Relaxed crystal structures

AgMnF3 (Pm-3m), relaxed in r2SCAN+U:
{"group": "Pm-3m", "cell": {"a": 4.123}, "sites": [["Ag", "1a", 0, 0, 0], ["Mn", "1b", 0.5, 0.5, 0.5], ["F", "3c", 0, 0.5, 0.5]]}

AgMnF3 (R-3c), relaxed in r2SCAN+U:
{"group": "R-3c", "cell": {"a": 5.81, "c": 13.864}, "sites": [["Ag", "6a", 0, 0, 0.25], ["Mn", "6b", 0, 0, 0], ["F", "18e", 0.4058, 0, 0.25]]}

AgMnF3 (Imma), relaxed in r2SCAN+U:
{"group": "Imma", "cell": {"a": 5.783, "b": 8.056, "c": 5.811}, "sites": [["Ag", "4e", 0, 0.25, 0.5127], ["Mn", "4a", 0, 0, 0], ["F", "4e", 0, 0.25, 0.1153], ["F", "8g", 0.25, 0.9374, 0.25]]}

AgMnF3 (R-3), relaxed in r2SCAN+U:
{"group": "R-3", "cell": {"a": 5.658, "c": 15.893}, "sites": [["Ag", "6c", 0, 0, 0.3618], ["Mn", "6c", 0, 0, 0.1561], ["F", "18f", 0.3169, 0.0399, 0.2401]]}

AgMnF3 (Cmcm), relaxed in r2SCAN+U:
{"group": "Cmcm", "cell": {"a": 3.199, "b": 10.565, "c": 7.816}, "sites": [["Ag", "4c", 0, 0.2509, 0.25], ["Mn", "4a", 0, 0, 0], ["F", "4c", 0, 0.9322, 0.25], ["F", "8f", 0, 0.6287, 0.448]]}

AgMnF4 (P21/c), relaxed in r2SCAN+U:
{"group": "P2_1/c", "cell": {"a": 5.609, "b": 5.256, "c": 5.32, "beta": 95.1}, "sites": [["Ag", "2d", 0.5, 0, 0.5], ["Mn", "2a", 0, 0, 0], ["F", "4e", 0.2988, 0.1309, 0.0937], ["F", "4e", 0.8808, 0.17, 0.274]]}
